Relaxed surfaces of RhSbS (P213)

Miller indices refer to the conventional cell with roughly a = 6.0 Å. A slab's termination, or an adsorbate's site, needn't be the most stable one. Unless it was free, the lattice is the bulk crystal's, which may come from another functional.

A (100) slab (8 Rh, 8 S and 8 Sb atoms), relaxed in r2SCAN+rVV10:
24
Lattice="6.0473 0 0 0 6.0473 0 0 0 24.8721" pbc="T T F"
Sb 0.831 5.212 7.142
S 2.343 2.218 7.305
Rh 3.109 0.088 7.938
Rh 0.189 2.962 8.17
S 5.393 0.69 8.532
Sb 3.8 3.746 8.605
Sb 2.296 0.767 10.209
S 0.716 3.788 10.203
Rh 5.983 5.999 10.842
Rh 2.976 3.132 10.995
Sb 5.328 2.322 11.649
S 3.745 5.361 11.625
S 2.302 2.337 13.247
Sb 0.72 5.345 13.223
Rh 3.072 0.109 13.877
Rh 0.064 2.975 14.03
S 5.332 0.764 14.669
Sb 3.751 3.791 14.663
Sb 2.247 0.722 16.267
S 0.654 3.713 16.34
Rh 5.859 5.986 16.702
Rh 2.938 3.112 16.934
S 3.704 5.242 17.568
Sb 5.216 2.188 17.73

A (100) slab with CO added as an adsorbate (1 C, 1 O, 8 Rh, 8 S and 8 Sb atoms), relaxed in r2SCAN+rVV10 with the first 12 atoms held:
26
Lattice="6.0473 0 0 0 6.0473 0 0 0 24.8721" pbc="T T F"
Sb 0.831 5.212 5.892
S 2.343 2.218 6.055
Rh 3.109 0.088 6.688
Rh 0.189 2.962 6.92
S 5.393 0.69 7.282
Sb 3.8 3.746 7.355
Sb 2.296 0.767 8.959
S 0.716 3.788 8.953
Rh 5.983 5.999 9.592
Rh 2.976 3.132 9.745
Sb 5.328 2.322 10.399
S 3.745 5.361 10.375
S 2.305 2.35 11.991
Sb 0.72 5.354 11.984
Rh 3.077 0.118 12.626
Rh 0.071 2.982 12.765
S 5.327 0.747 13.429
Sb 3.768 3.805 13.384
Sb 2.323 0.801 15.025
S 0.688 3.748 15.015
Rh 5.957 0.018 15.679
Rh 2.979 3.195 15.662
S 3.703 5.322 16.358
Sb 5.284 2.418 16.586
C 0.496 5.782 17.414
O 0.831 5.617 18.493

A (100) slab (8 Rh, 8 S and 8 Sb atoms), relaxed in HSE06+D4 with the first 12 atoms held:
24
Lattice="6.0473 0 0 0 6.0473 0 0 0 24.8721" pbc="T T F"
Sb 0.831 5.212 5.892
S 2.343 2.218 6.055
Rh 3.109 0.088 6.688
Rh 0.189 2.962 6.92
S 5.393 0.69 7.282
Sb 3.8 3.746 7.355
Sb 2.296 0.767 8.959
S 0.716 3.788 8.953
Rh 5.983 5.999 9.592
Rh 2.976 3.132 9.745
Sb 5.328 2.322 10.399
S 3.745 5.361 10.375
Sb 0.729 5.355 11.941
S 2.303 2.35 11.959
Rh 3.078 0.125 12.561
Rh 0.075 2.989 12.732
S 5.33 0.778 13.335
Sb 3.76 3.81 13.33
Sb 2.235 0.729 14.911
S 0.66 3.712 14.996
Rh 5.858 5.979 15.345
Rh 2.93 3.116 15.567
S 3.703 5.24 16.158
Sb 5.203 2.186 16.33

A (100) slab with CO added as an adsorbate (1 C, 1 O, 8 Rh, 8 S and 8 Sb atoms), relaxed in HSE06+D4 with the first 12 atoms held:
26
Lattice="6.0473 0 0 0 6.0473 0 0 0 24.8721" pbc="T T F"
Sb 0.831 5.212 5.892
S 2.343 2.218 6.055
Rh 3.109 0.088 6.688
Rh 0.189 2.962 6.92
S 5.393 0.69 7.282
Sb 3.8 3.746 7.355
Sb 2.296 0.767 8.959
S 0.716 3.788 8.953
Rh 5.983 5.999 9.592
Rh 2.976 3.132 9.745
Sb 5.328 2.322 10.399
S 3.745 5.361 10.375
Sb 0.729 5.365 11.95
S 2.309 2.364 11.958
Rh 3.083 0.136 12.566
Rh 0.083 2.998 12.722
S 5.327 0.761 13.347
Sb 3.779 3.827 13.308
Sb 2.318 0.823 14.93
S 0.695 3.77 14.93
Rh 5.957 0.029 15.555
Rh 2.975 3.214 15.564
S 3.718 5.339 16.215
Sb 5.276 2.423 16.443
C 0.503 5.792 17.291
O 0.85 5.62 18.356
